Relaxed crystal structures

YSiBr (P4/nmm), relaxed in r2SCAN:
{"group": "P4/nmm", "origin": 2, "cell": {"a": 3.755, "c": 10.264}, "sites": [["Y", "2c", 0.25, 0.25, 0.2153], ["Si", "2a", 0.75, 0.25, 0], ["Br", "2c", 0.25, 0.25, 0.6479]]}
